Relaxed point defects in PbHgS2 (R-3m)

Each is one defect in a periodic cell, named by the atoms that it adds and removes. Nearby atoms may have rearranged, and its site needn't be the most stable one. Unless it was free, the lattice is the bulk crystal's, which may come from another functional.

One Pb vacancy (Hg16Pb15S32), relaxed in r2SCAN+rVV10:
63
Lattice="8.1271 -4.6922 -6.5047 0 9.3843 -6.5047 8.1271 4.6922 6.5047" pbc="T T T"
S 8.127 2.233 -11.068
S 5.996 5.923 -11.067
S 10.258 5.923 -11.067
Hg 6.122 3.535 -9.793
Hg 10.132 3.535 -9.793
Hg 8.127 7.007 -9.793
S 8.127 4.693 -8.181
Pb 6.123 -1.22 -6.505
Pb 4.063 2.347 -6.506
Pb 8.127 2.328 -6.521
Pb 2.004 5.913 -6.504
Pb 6.078 5.875 -6.522
Pb 10.176 5.875 -6.522
S 4.097 0.042 -4.826
S 12.157 0.042 -4.826
S 2.085 3.529 -4.826
S 14.169 3.529 -4.826
S 6.115 10.508 -4.826
S 10.139 10.508 -4.826
S 8.127 -0.005 -4.731
S 6.096 3.52 -4.75
S 10.158 3.52 -4.75
S 4.059 7.042 -4.731
S 8.127 7.037 -4.75
S 12.195 7.042 -4.731
Hg 6.088 1.161 -3.253
Hg 10.166 1.161 -3.253
Hg 0 4.692 -3.253
Hg 4.05 4.692 -3.253
Hg 8.127 4.693 -3.254
Hg 12.204 4.692 -3.253
Hg 6.089 8.223 -3.253
Hg 10.165 8.223 -3.253
S 4.058 2.343 -1.774
S 8.127 2.348 -1.755
S 12.196 2.343 -1.774
S 6.096 5.865 -1.755
S 10.158 5.865 -1.755
S 8.127 9.39 -1.774
S 6.114 -1.123 -1.679
S 10.14 -1.123 -1.679
S 2.084 5.857 -1.679
S 14.17 5.857 -1.679
S 4.097 9.344 -1.679
S 12.157 9.344 -1.679
Pb 4.008 0 -0.001
Pb 8.127 0 -0.002
Pb 12.246 0 -0.001
Pb 2.005 3.472 0
Pb 6.079 3.51 0.015
Pb 10.175 3.51 0.015
Pb 4.064 7.039 -0.001
Pb 8.127 7.057 0.016
Pb 6.123 10.605 0
S 8.127 4.692 1.676
Hg 4.067 2.347 3.25
Hg 12.187 2.347 3.25
Hg 8.127 2.375 3.284
Hg 6.123 5.849 3.289
Hg 10.132 5.849 3.289
S 5.996 3.462 4.565
S 10.258 3.462 4.565
S 8.127 7.152 4.563
